Relaxed structures from a DFT study of these cases:
- C on Si's site with added H near the interface of HfO2/SiO2 on Si0.75Ge0.25(001) strained to Si
- C on Si's site near the interface of HfO2/SiO2 on Si0.75Ge0.25(001) strained to Si

They can include metastable forms and reference structures, such as a clean host or a free molecule. Learned potentials proposed many of the starting structures, and made any amorphous part.

A periodic cell (CGe22H5Hf33O130Si99, charge +1), relaxed in r2SCAN:
290
Lattice="10.8885 0 0 0 10.8885 0 1.0626 -0.3853 38.1647" pbc="T T T"
O 2.85 2.781 0.116
Si 4.06 3.875 0.228
O 8.316 8.154 0.159
Si 9.486 9.285 0.204
Si 1.598 1.764 0.334
Si 2.006 7.071 0.295
Si 4.073 9.409 0.289
Si 7.21 6.995 0.405
Si 7.508 1.819 0.494
Si 9.147 3.59 0.494
Si 0.252 8.153 1.509
Ge 2.829 0.073 1.554
Si 8.526 0.07 1.641
Si 5.685 2.793 1.629
Si 3.085 5.523 1.642
Ge 5.593 8.197 1.634
Ge 8.306 5.406 1.743
Ge 0.069 2.769 1.773
Si 4.291 1.393 2.951
Ge 1.568 4.227 2.992
Si 9.811 6.807 2.968
Si 1.524 9.538 2.985
Ge 7.023 9.636 2.969
Si 4.344 6.825 3.118
Si 9.771 1.311 3.188
Si 6.929 4.113 3.156
Si 5.618 0.062 4.378
Ge 2.918 2.748 4.373
Si 0.216 5.522 4.428
Si 2.921 8.215 4.381
Ge 8.405 8.184 4.35
Si 0.261 -0.027 4.486
Si 8.361 2.733 4.45
Si 5.659 5.5 4.531
Si 1.577 1.381 5.841
Si 6.974 1.387 5.762
Si 4.259 4.12 5.781
Si 9.779 4.109 5.792
Si 1.568 6.866 5.758
Si 7.052 6.865 5.842
Si 9.738 9.54 5.785
Si 4.29 9.574 5.778
Ge 8.35 0.026 7.146
Ge 5.595 2.73 7.15
Si 2.966 0.054 7.189
Si 0.211 2.743 7.233
Ge 2.895 5.475 7.158
Si 8.457 5.505 7.151
Ge 11.072 8.163 7.168
Si 5.677 8.251 7.192
Ge 7.058 4.115 8.485
Si 4.264 6.872 8.511
Si 4.304 1.372 8.614
Si 9.673 1.391 8.583
Si 1.588 4.115 8.615
Si 9.746 6.819 8.61
Ge 1.554 9.577 8.555
Si 7.016 9.602 8.618
Si 5.844 5.694 9.74
Si 11.004 0.009 9.914
Si 8.392 8.227 9.943
Si 5.688 0.093 10.022
Ge 8.261 2.702 10.047
Si 2.979 2.75 9.982
Si 11.096 5.445 9.966
Ge 2.94 8.183 9.979
H 5.225 4.604 10.792
Si 1.52 1.374 11.145
Si 9.682 4.115 11.283
Si 1.596 6.752 11.339
Si 7.029 6.899 11.317
Si 4.356 9.572 11.293
Si 9.673 9.588 11.375
Si 6.797 1.506 11.622
Si 4.308 3.722 11.777
Ge 2.969 0.136 12.515
Ge 11.026 2.652 12.544
Ge 8.241 5.391 12.681
Si 11.092 8.16 12.663
C 5.612 2.661 12.798
Si 2.993 5.476 12.809
Ge 5.657 8.206 12.76
Si 8.277 0.014 12.857
Si 4.421 1.487 13.921
Ge 1.484 4.053 13.94
Si 1.646 9.582 13.858
Si 6.746 3.877 13.973
Si 9.683 6.826 14.019
Si 9.781 1.31 14.094
Si 4.236 6.934 14.229
Ge 7.013 9.494 14.393
Si 2.712 2.526 15.191
Si 10.774 5.184 15.217
Si 0.594 0.172 15.289
Si 8.564 2.899 15.255
Si 5.061 10.529 15.339
Si 5.781 5.637 15.4
Si 3.267 8.835 15.361
O 1.762 1.27 15.629
Si 8.207 7.729 15.611
O 9.572 4.136 15.682
O 7.118 6.517 15.744
H 0.624 5.763 16.352
O 8.061 2.16 16.616
O 3.092 3.274 16.571
H 5.278 0.122 16.733
O 11.205 10.294 16.709
O 2.485 8.701 16.821
O 5.109 5.348 16.851
O 8.826 7.966 17.109
Si 1.257 9.369 17.686
Si 7.829 2.672 18.143
Si 2.582 3.341 18.113
O 6.448 3.513 18.069
O 1.051 3.931 18.184
O 10.02 5.861 18.178
Si 5.295 4.622 18.285
O 11.182 8.221 18.29
Si 9.759 7.448 18.354
O 9.223 3.407 18.576
O 2.66 1.855 18.713
O 3.801 4.193 18.789
Si 10.49 4.428 18.802
O 1.912 10.231 18.879
O 7.447 1.449 19.097
O 5.927 5.564 19.436
Si 2.047 0.741 19.702
O 9.002 7.727 19.78
O 11.442 1.281 20.061
O 6.658 10.042 20.137
Si 7.523 0.517 20.409
O 10.722 4.64 20.37
O 9.122 0.238 20.592
O 2.925 0.562 21.035
Si 6.385 5.173 20.952
Si 10.375 1.017 21.225
O 7.831 4.508 21.197
Si 9.195 7.975 21.382
Hf 5.993 8.782 21.483
O 5.283 4.142 21.583
O 6.39 6.644 21.655
O 10.374 8.931 21.729
O 7.065 1.194 21.793
O 3.25 5.737 21.818
Hf 9.706 4.439 21.995
O 4.14 8.21 22.022
O 10.009 2.395 22.07
O 9.315 6.556 22.218
O 7.861 8.558 22.211
O 2.854 3.122 22.322
Si 3.889 4.347 22.349
O 1.544 7.673 22.309
O 11.03 0.259 22.499
Si 3.01 7.165 22.525
O 5.382 10.265 22.736
Hf 3.146 1.017 22.954
O 11.288 4.796 23.296
Hf 0.689 9.212 23.282
O 2.579 9.935 23.444
Hf 7.581 6.625 23.491
Hf 6.574 0.835 23.692
O 4.9 1.944 23.741
O 1.583 1.797 23.888
O 3.839 4.584 24.005
O 6.468 4.996 23.972
Hf 10.429 1.519 24.127
O 8.856 4.845 24.098
O 8.401 1.963 24.165
O 3.347 7.193 24.2
O 5.877 7.605 24.183
Hf 1.842 3.812 24.328
Hf 4.431 9.181 24.288
O 11.458 7.808 24.817
Hf 10.427 6.011 24.893
O 8.731 7.433 24.941
O 10.636 10.581 24.896
O 6.214 10.134 25.049
Hf 5.036 5.91 25.139
O 3.708 0.322 25.21
Hf 7.496 3.59 25.171
O 10.995 3.061 25.415
O 1.379 5.462 25.62
O 6.575 1.657 25.703
Hf 4.537 2.185 25.881
O 2.711 2.995 26.054
O 5.583 3.998 26.084
Hf 2.152 7.3 26.168
O 3.711 8.757 26.187
O 6.697 6.258 26.476
O 3.757 6.009 26.665
O 8.599 9.752 26.677
O 9.787 5.977 26.766
Hf 6.816 -0.262 26.915
Hf 8.296 7.57 26.94
O 1.451 0.761 27.011
O 1.277 9.103 27.026
Hf 10.517 10.403 26.95
O 7.991 3.741 27.062
Hf 3.014 10.458 27.062
O 9.919 1.437 27.187
Hf 0.935 2.701 27.315
O 4.684 0.874 27.509
O 6.493 8.799 27.716
Hf 6.505 4.902 28.048
O 1.936 6.883 28.227
O 9.972 7.929 28.176
O 7.26 1.117 28.348
O 10.385 3.897 28.361
Hf 8.871 2.478 28.534
O 2.239 3.772 28.478
O 4.902 3.651 28.608
Hf 3.375 5.456 28.65
O 8.02 6.158 28.704
Hf 9.952 5.84 28.908
O 5.22 6.373 29.005
O 2.767 9.702 29.023
O 10.615 10.318 29.035
Hf 0.831 8.497 29.135
Hf 5.593 1.864 29.361
O 0.919 1.852 29.511
Hf 5.765 8.313 29.548
O 7.295 3.455 29.561
O 5.403 10.466 29.816
O 3.726 1.491 30.059
O 11.061 6.926 30.276
O 9.269 1.863 30.432
Hf 2.353 2.954 30.36
O 2.899 5.1 30.539
O 7.381 8.196 30.53
Hf 10.895 0.475 30.744
Hf 3.599 10.345 30.676
O 9.534 4.65 30.899
O 4.4 8.454 31.05
O 0.922 9.349 31.045
O 5.851 2.487 31.399
Hf 7.925 3.228 31.549
O 1.944 0.845 31.765
O 1.054 3.676 31.816
Si 10.574 4.491 32.116
Si 7.708 8.396 32.099
O 3.502 3.37 32.231
O 7.072 4.914 32.236
Hf 11.16 7.856 32.296
O 9.88 0.081 32.441
O 2.39 7.201 32.422
O 9.168 7.835 32.371
O 7.458 9.943 32.479
Hf 2.511 5.172 32.614
Si 4.831 2.589 32.672
O 7.807 1.699 32.8
O 11.23 5.802 32.783
O 6.496 7.579 32.914
O 3.212 9.827 32.863
Si 8.407 0.236 33.084
O 4.26 1.111 33.058
O 4.721 5.93 33.101
Hf 4.053 7.94 33.115
Si 2.748 0.465 33.151
O 9.756 3.576 33.221
Si 6.371 5.926 33.245
O 5.438 3.312 34.008
O 11.202 8.707 34.094
O 1.926 0.773 34.473
O 2.431 5.178 34.584
O 8.265 0.054 34.712
O 7.182 5.83 34.663
Si 9.976 3.426 34.877
O 3.416 7.594 34.981
O 11.503 2.878 35.227
O 8.789 2.499 35.432
O 9.636 4.904 35.428
O 9.259 7.462 35.413
O 3.486 2.538 35.503
Si 5.113 2.79 35.531
Si 10.761 8.127 35.522
Si 1.953 1.958 35.587
Si 8.487 6.052 35.613
Si 2.438 6.433 35.597
Si 7.803 1.232 35.714
O 6.191 1.558 35.676
O 11.822 6.967 35.903
O 5.45 3.782 36.791
O 10.816 9.206 36.777
O 1.858 1.272 37.059
O 2.852 5.862 37.075
O 7.875 5.981 37.123
O 8.116 0.772 37.229
H 5.79 9.604 37.253
H 10.719 3.652 37.35
O 4.019 7.928 37.986

A periodic cell (CGe22H5Hf33O130Si99, charge +1), relaxed in r2SCAN:
290
Lattice="10.8885 0 0 0 10.8885 0 1.0626 -0.3853 38.1647" pbc="T T T"
O 2.812 2.742 0.109
Si 4.02 3.836 0.228
O 8.28 8.119 0.158
Si 9.449 9.249 0.204
Si 1.558 1.729 0.322
Si 1.966 7.029 0.287
Si 4.035 9.37 0.281
Si 7.175 6.959 0.399
Si 7.468 1.781 0.482
Si 9.108 3.552 0.486
Ge 2.785 0.032 1.549
Si 0.21 8.107 1.508
Si 8.477 0.03 1.639
Si 5.641 2.742 1.624
Si 3.035 5.479 1.644
Ge 5.552 8.156 1.633
Ge 8.265 5.363 1.744
Ge 10.915 2.729 1.771
Si 4.248 1.341 2.947
Ge 1.52 4.183 2.995
Si 9.771 6.761 2.966
Si 1.481 9.494 2.974
Ge 6.981 9.589 2.967
Si 6.878 4.064 3.143
Si 4.299 6.78 3.11
Si 9.723 1.27 3.178
Si 5.565 -0.001 4.386
Ge 2.881 2.703 4.373
Si 8.304 2.686 4.441
Si 0.159 5.47 4.445
Ge 8.359 8.134 4.357
Si 2.872 8.167 4.373
Si 5.609 5.446 4.521
Si 0.211 10.814 4.472
Si 1.525 1.334 5.816
Si 6.926 1.334 5.751
Si 4.218 4.072 5.783
Si 9.697 4.063 5.794
Si 1.527 6.82 5.756
Si 7.001 6.802 5.833
Si 4.243 9.494 5.784
Si 9.696 9.494 5.779
Ge 8.297 -0.028 7.142
Si 2.912 -0.003 7.157
Ge 5.569 2.688 7.151
Si 11.033 2.69 7.199
Ge 2.859 5.439 7.165
Si 8.378 5.451 7.179
Si 5.608 8.134 7.205
Ge 11.026 8.117 7.172
Ge 6.969 4.094 8.532
Ge 1.52 9.533 8.544
Si 4.236 1.325 8.563
Si 9.632 1.341 8.564
Si 1.506 4.068 8.558
Si 4.274 6.727 8.585
Si 9.69 6.777 8.611
Si 6.963 9.502 8.574
Si 5.621 -0.005 9.925
Si 10.955 -0.043 9.902
Si 2.907 2.734 9.9
Ge 2.913 8.119 9.949
Ge 8.236 2.672 10.018
Si 5.59 5.346 10.005
Si 11.062 5.412 9.957
Si 8.312 8.151 9.957
Si 1.469 1.359 11.092
Si 9.663 4.078 11.285
Si 1.567 6.729 11.336
Si 6.933 6.785 11.291
Si 4.319 9.512 11.263
Si 4.375 3.843 11.426
Si 9.617 9.539 11.372
Si 6.729 1.406 11.464
Ge 2.884 0.074 12.441
C 5.404 2.472 12.463
Ge 11.041 2.657 12.554
Si 3.054 5.437 12.697
Ge 8.324 5.476 12.698
Si 11.066 8.135 12.673
Ge 5.676 8.196 12.747
Si 8.246 0.052 12.802
H 6.051 3.138 13.133
Si 4.319 1.446 13.757
Si 1.603 9.571 13.84
Ge 1.537 4.103 13.872
Si 9.751 1.343 14.076
Si 9.723 6.838 14.129
Si 4.219 6.936 14.174
Ge 7.022 9.562 14.344
Si 7.173 4.3 14.406
Si 2.71 2.544 15.135
Si 5.029 10.562 15.23
Si 0.58 0.186 15.272
Si 10.973 5.241 15.289
Si 3.259 8.842 15.309
Si 8.825 2.985 15.438
Si 5.783 5.865 15.529
O 1.734 1.307 15.575
Si 8.243 7.891 15.657
O 9.994 4.05 15.915
O 7.012 6.858 15.943
H 0.911 5.894 16.325
O 3.106 3.274 16.53
H 5.208 0.204 16.613
O 8.258 2.167 16.726
O 11.245 10.321 16.712
O 2.523 8.73 16.795
O 5.063 5.484 16.923
O 8.934 8.106 17.124
Si 1.315 9.403 17.68
O 6.523 3.612 17.947
Si 2.618 3.35 18.083
O 10.083 5.922 18.131
Si 7.879 2.751 18.198
O 1.103 3.974 18.204
Si 5.329 4.655 18.287
O 11.262 8.261 18.328
Si 9.831 7.51 18.358
O 2.685 1.866 18.684
O 9.247 3.501 18.68
O 3.856 4.162 18.775
Si 10.546 4.504 18.808
O 1.982 10.256 18.872
O 7.397 1.585 19.177
O 5.962 5.557 19.463
Si 2.089 0.765 19.695
O 9.049 7.745 19.779
O 0.592 1.298 20.052
O 6.675 10.103 20.142
Si 7.536 0.577 20.429
O 10.774 4.763 20.372
O 9.141 0.303 20.551
O 2.963 0.604 21.033
Si 6.406 5.195 20.984
Si 10.4 1.057 21.207
O 7.855 4.543 21.235
Si 9.221 8.007 21.38
Hf 6.011 8.826 21.48
O 5.303 4.162 21.608
O 6.402 6.677 21.663
O 10.392 8.973 21.722
O 7.107 1.216 21.836
O 3.273 5.768 21.817
O 10.042 2.44 22.05
Hf 9.747 4.486 21.984
O 4.16 8.243 22.024
O 9.343 6.598 22.232
O 7.879 8.59 22.198
O 2.868 3.153 22.33
O 1.563 7.706 22.302
Si 3.904 4.377 22.358
O 11.034 0.293 22.49
Si 3.029 7.197 22.521
O 5.399 10.296 22.743
Hf 3.169 1.048 22.957
O 11.311 4.828 23.301
Hf 0.706 9.244 23.277
O 2.594 9.968 23.439
Hf 7.598 6.653 23.489
Hf 6.591 0.858 23.719
O 4.918 1.973 23.756
O 1.599 1.821 23.887
O 3.849 4.617 24.012
O 6.485 5.027 23.974
Hf 10.443 1.548 24.115
O 8.876 4.875 24.097
O 8.42 1.994 24.172
O 3.36 7.223 24.198
O 5.894 7.633 24.189
Hf 1.859 3.835 24.334
Hf 4.444 9.206 24.29
O 11.474 7.835 24.811
Hf 10.44 6.04 24.894
O 8.742 7.461 24.946
O 10.645 10.609 24.888
Hf 5.052 5.939 25.14
O 6.226 10.152 25.06
O 3.723 0.345 25.215
Hf 7.516 3.62 25.169
O 11.008 3.083 25.413
O 1.389 5.487 25.626
O 6.593 1.678 25.718
Hf 4.554 2.209 25.894
O 2.725 3.015 26.056
O 5.599 4.023 26.08
Hf 2.164 7.323 26.166
O 3.723 8.779 26.189
O 6.707 6.277 26.479
O 3.768 6.031 26.663
O 8.61 9.77 26.683
O 9.795 5.995 26.765
Hf 6.825 -0.249 26.927
Hf 8.304 7.588 26.944
Hf 10.527 10.425 26.942
O 1.46 0.779 27.005
O 1.283 9.12 27.025
O 8.003 3.759 27.064
Hf 3.024 10.478 27.064
O 9.927 1.457 27.187
Hf 0.938 2.717 27.311
O 4.697 0.884 27.514
O 6.504 8.809 27.72
Hf 6.51 4.913 28.044
O 1.945 6.901 28.227
O 9.975 7.939 28.183
O 7.271 1.127 28.358
O 10.392 3.912 28.362
Hf 8.878 2.494 28.535
O 2.242 3.784 28.475
O 4.906 3.653 28.591
Hf 3.376 5.467 28.643
O 8.023 6.168 28.704
Hf 9.954 5.851 28.908
O 5.222 6.377 29.004
O 2.769 9.717 29.024
O 10.62 10.331 29.027
Hf 0.833 8.508 29.134
Hf 5.598 1.876 29.359
O 0.918 1.862 29.504
Hf 5.762 8.316 29.546
O 7.293 3.464 29.56
O 5.408 10.472 29.815
O 3.728 1.501 30.055
O 11.067 6.932 30.276
O 9.272 1.876 30.433
Hf 2.352 2.96 30.354
O 2.905 5.105 30.533
O 7.375 8.185 30.528
Hf 10.893 0.484 30.738
Hf 3.607 10.354 30.675
O 9.526 4.66 30.896
O 4.399 8.459 31.05
O 0.91 9.355 31.045
O 5.844 2.497 31.398
Hf 7.921 3.234 31.548
O 1.94 0.85 31.756
O 1.046 3.684 31.805
Si 10.566 4.496 32.111
Si 7.698 8.393 32.096
O 3.491 3.372 32.227
O 7.062 4.917 32.23
Hf 11.15 7.861 32.292
O 9.872 0.08 32.431
O 2.379 7.206 32.418
O 9.159 7.834 32.37
O 7.448 9.943 32.461
Hf 2.502 5.177 32.603
Si 4.821 2.593 32.668
O 7.798 1.698 32.791
O 11.22 5.806 32.782
O 6.487 7.581 32.916
O 3.204 9.829 32.86
Si 8.397 0.234 33.069
Si 2.738 0.466 33.143
O 4.251 1.112 33.05
O 4.708 5.933 33.091
Hf 4.041 7.942 33.113
O 9.746 3.574 33.211
Si 6.357 5.927 33.238
O 5.42 3.312 34.009
O 11.183 8.704 34.097
O 1.907 0.767 34.46
O 2.419 5.166 34.571
O 8.25 0.044 34.696
O 7.161 5.821 34.658
Si 9.958 3.416 34.868
O 3.401 7.581 34.979
O 11.483 2.87 35.221
O 8.77 2.487 35.421
O 9.616 4.892 35.423
O 9.239 7.447 35.411
O 3.465 2.523 35.5
Si 5.092 2.776 35.526
Si 10.741 8.111 35.518
Si 1.931 1.946 35.578
Si 8.466 6.037 35.606
Si 2.421 6.417 35.587
Si 7.784 1.218 35.698
O 6.171 1.545 35.661
O 11.805 6.952 35.892
O 5.422 3.756 36.797
O 10.789 9.18 36.782
O 1.824 1.251 37.044
O 2.822 5.829 37.063
O 7.848 5.953 37.113
O 8.091 0.747 37.21
H 5.749 9.563 37.243
H 10.68 3.615 37.343
O 3.981 7.887 37.987

A periodic cell (CGe22H5Hf33O130Si99, net moment 1 μB), relaxed in r2SCAN:
290
Lattice="10.8885 0 0 0 10.8885 0 1.0626 -0.3853 38.1647" pbc="T T T"
O 2.842 2.763 0.092
O 8.314 8.133 0.14
Si 4.048 3.86 0.233
Si 9.476 9.272 0.209
Si 1.59 1.75 0.335
Si 1.997 7.058 0.301
Si 4.068 9.392 0.296
Si 7.205 6.981 0.41
Si 7.497 1.805 0.498
Si 9.139 3.575 0.498
Si 0.243 8.139 1.516
Ge 2.822 0.058 1.561
Si 8.509 0.053 1.646
Si 5.673 2.774 1.632
Si 3.069 5.505 1.649
Ge 5.588 8.181 1.644
Ge 0.064 2.756 1.778
Ge 8.299 5.39 1.752
Si 4.286 1.374 2.96
Ge 1.558 4.21 3.008
Si 9.805 6.791 2.977
Si 1.515 9.524 2.989
Ge 7.016 9.618 2.981
Si 4.333 6.804 3.121
Si 9.758 1.296 3.186
Si 6.912 4.096 3.158
Si 5.608 0.038 4.401
Ge 2.925 2.736 4.389
Si 2.91 8.196 4.387
Ge 8.396 8.165 4.368
Si 0.247 -0.04 4.487
Si 8.344 2.716 4.454
Si 0.201 5.504 4.452
Si 5.646 5.479 4.542
Si 1.568 1.368 5.831
Si 6.966 1.372 5.776
Si 4.258 4.104 5.81
Si 9.742 4.096 5.803
Si 1.565 6.849 5.77
Si 7.035 6.847 5.85
Si 4.281 9.535 5.792
Si 9.732 9.525 5.792
Si 2.956 0.036 7.177
Ge 8.342 0.003 7.167
Si 0.2 2.734 7.217
Ge 5.611 2.721 7.19
Ge 2.899 5.477 7.192
Si 8.416 5.485 7.181
Ge 11.065 8.15 7.186
Si 5.651 8.198 7.226
Ge 7.015 4.146 8.548
Si 4.27 1.355 8.598
Si 9.698 1.371 8.572
Si 1.557 4.104 8.6
Si 4.308 6.794 8.592
Si 9.725 6.808 8.616
Ge 1.56 9.565 8.556
Si 6.999 9.563 8.621
Si 11.014 -0.007 9.932
Si 5.681 0.081 10.001
Ge 8.301 2.698 10.017
Si 2.982 2.791 9.955
Si 5.617 5.419 10.006
Si 11.103 5.459 9.973
Ge 2.947 8.168 9.981
Si 8.358 8.189 9.967
H 5.619 2.728 10.537
Si 1.545 1.393 11.117
Si 9.694 4.115 11.274
Si 6.967 6.825 11.28
Si 4.371 9.558 11.284
Si 4.632 3.767 11.442
Si 1.615 6.752 11.359
Si 9.643 9.585 11.375
Si 6.684 1.65 11.513
Ge 3.008 0.172 12.517
Ge 11.056 2.658 12.556
Si 3.094 5.428 12.686
Ge 8.245 5.394 12.696
Si 11.094 8.177 12.653
Si 8.232 0.069 12.784
Ge 5.675 8.186 12.769
C 5.655 2.711 12.891
Si 1.661 9.609 13.835
Si 4.458 1.545 13.924
Ge 1.542 4.102 13.878
Si 6.766 3.886 14.014
Si 9.698 6.83 14.013
Si 9.766 1.303 14.052
Si 4.204 6.919 14.188
Ge 7.031 9.528 14.351
Si 2.709 2.55 15.167
Si 10.825 5.188 15.193
Si 0.594 0.2 15.266
Si 8.604 2.918 15.253
Si 3.28 8.84 15.335
Si 5.075 10.551 15.317
Si 5.79 5.67 15.386
O 1.732 1.32 15.631
Si 8.213 7.76 15.593
O 9.646 4.126 15.694
O 7.107 6.57 15.762
H 0.664 5.775 16.335
O 8.115 2.173 16.627
O 3.091 3.298 16.558
H 5.298 0.094 16.729
O 11.215 10.313 16.693
O 2.494 8.715 16.807
O 5.12 5.378 16.85
O 8.836 7.994 17.103
Si 1.269 9.387 17.658
Si 7.853 2.694 18.135
Si 2.598 3.361 18.096
O 6.469 3.533 18.068
O 1.069 3.952 18.199
O 10.037 5.888 18.18
Si 5.309 4.638 18.265
Si 9.771 7.477 18.335
O 11.191 8.253 18.295
O 9.235 3.436 18.603
O 2.673 1.878 18.713
O 3.821 4.202 18.785
Si 10.507 4.455 18.794
O 1.924 10.248 18.864
O 7.467 1.477 19.104
O 5.934 5.574 19.436
Si 2.055 0.755 19.679
O 9.015 7.743 19.776
O 0.561 1.293 20.052
O 6.667 10.062 20.136
Si 7.534 0.538 20.403
O 10.732 4.67 20.37
O 9.128 0.245 20.606
Si 6.384 5.179 20.945
O 2.925 0.576 21.025
Si 10.388 1.028 21.216
O 7.83 4.522 21.214
Si 9.198 7.983 21.373
Hf 5.998 8.79 21.462
O 5.283 4.148 21.585
O 6.382 6.649 21.658
O 10.365 8.944 21.748
O 7.069 1.209 21.791
O 3.252 5.749 21.818
Hf 9.713 4.452 21.979
O 4.147 8.222 22.04
O 10.02 2.404 22.069
O 9.32 6.567 22.22
O 7.856 8.559 22.203
O 2.849 3.135 22.32
Si 3.889 4.356 22.344
O 1.548 7.687 22.307
O 11.051 0.273 22.492
Si 3.013 7.175 22.526
O 5.397 10.265 22.727
Hf 3.141 1.027 22.936
O 11.289 4.806 23.297
Hf 0.693 9.226 23.281
O 2.586 9.948 23.442
Hf 7.58 6.625 23.48
Hf 6.576 0.843 23.681
O 4.897 1.946 23.733
O 1.588 1.808 23.89
O 3.84 4.59 24.003
O 6.468 4.998 23.974
Hf 10.433 1.532 24.114
O 8.857 4.854 24.101
O 8.405 1.97 24.163
O 3.345 7.197 24.201
O 5.88 7.604 24.192
Hf 1.844 3.821 24.325
Hf 4.439 9.184 24.277
O 11.459 7.819 24.816
Hf 10.427 6.022 24.886
O 8.726 7.439 24.937
O 10.635 10.592 24.89
O 6.218 10.14 25.043
Hf 5.038 5.914 25.138
O 3.712 0.328 25.215
Hf 7.5 3.596 25.168
O 10.995 3.066 25.413
O 1.377 5.471 25.62
O 6.574 1.663 25.697
Hf 4.537 2.188 25.872
O 2.713 3.004 26.053
O 5.585 4.002 26.087
Hf 2.153 7.307 26.164
O 3.713 8.763 26.182
O 6.696 6.264 26.48
O 3.756 6.013 26.663
O 8.601 9.758 26.674
O 9.785 5.985 26.762
Hf 6.818 -0.254 26.907
Hf 8.296 7.575 26.934
Hf 10.52 10.41 26.944
O 1.453 0.766 27.007
O 1.278 9.11 27.024
O 7.992 3.747 27.061
Hf 3.019 10.464 27.058
O 9.921 1.443 27.188
Hf 0.936 2.706 27.309
O 4.686 0.884 27.508
O 6.491 8.811 27.713
Hf 6.505 4.906 28.047
O 1.938 6.891 28.225
O 9.971 7.934 28.174
O 7.261 1.123 28.343
O 10.386 3.904 28.357
Hf 8.873 2.485 28.532
O 2.237 3.779 28.475
O 4.9 3.661 28.613
Hf 3.375 5.461 28.648
O 8.02 6.162 28.703
Hf 9.952 5.845 28.904
O 5.22 6.381 29.003
O 2.769 9.708 29.022
O 10.616 10.323 29.03
Hf 0.83 8.501 29.133
Hf 5.593 1.87 29.358
O 0.918 1.857 29.506
Hf 5.761 8.32 29.543
O 7.294 3.458 29.559
O 5.404 10.476 29.817
O 3.724 1.498 30.053
O 11.062 6.928 30.271
O 9.271 1.868 30.428
Hf 2.351 2.959 30.356
O 2.897 5.104 30.536
O 7.377 8.197 30.524
Hf 10.894 0.479 30.74
Hf 3.6 10.352 30.675
O 9.533 4.654 30.893
O 4.4 8.461 31.047
O 0.916 9.351 31.043
O 5.847 2.493 31.396
Hf 7.923 3.232 31.549
O 1.942 0.846 31.759
O 1.05 3.678 31.811
Si 10.57 4.493 32.112
Si 7.704 8.395 32.093
O 3.498 3.372 32.226
O 7.068 4.917 32.23
Hf 11.157 7.859 32.297
O 9.876 0.082 32.434
O 2.386 7.203 32.417
O 9.165 7.833 32.36
O 7.457 9.942 32.47
Hf 2.507 5.174 32.614
Si 4.827 2.592 32.67
O 7.802 1.696 32.788
O 11.227 5.804 32.778
O 6.494 7.58 32.91
O 3.206 9.828 32.858
O 4.255 1.109 33.044
Si 8.403 0.236 33.079
Si 2.742 0.466 33.147
O 4.717 5.933 33.094
Hf 4.047 7.941 33.115
O 9.75 3.576 33.213
Si 6.367 5.927 33.243
O 5.432 3.311 34.006
O 11.189 8.71 34.092
O 1.918 0.772 34.465
O 2.431 5.179 34.578
O 8.258 0.053 34.704
O 7.175 5.829 34.659
Si 9.969 3.424 34.874
O 3.409 7.593 34.975
O 11.497 2.875 35.215
O 8.778 2.496 35.416
O 9.629 4.903 35.417
O 9.25 7.459 35.401
O 3.478 2.534 35.487
Si 5.106 2.786 35.532
Si 10.75 8.126 35.522
Si 1.946 1.953 35.587
Si 8.48 6.049 35.615
Si 2.431 6.431 35.599
Si 7.796 1.228 35.712
O 6.183 1.552 35.663
O 11.812 6.962 35.883
O 5.442 3.774 36.79
O 10.809 9.198 36.776
O 1.85 1.263 37.051
O 2.839 5.858 37.071
O 7.869 5.971 37.12
O 8.112 0.768 37.22
H 10.697 3.632 37.346
H 5.783 9.581 37.255
O 4.017 7.908 37.984
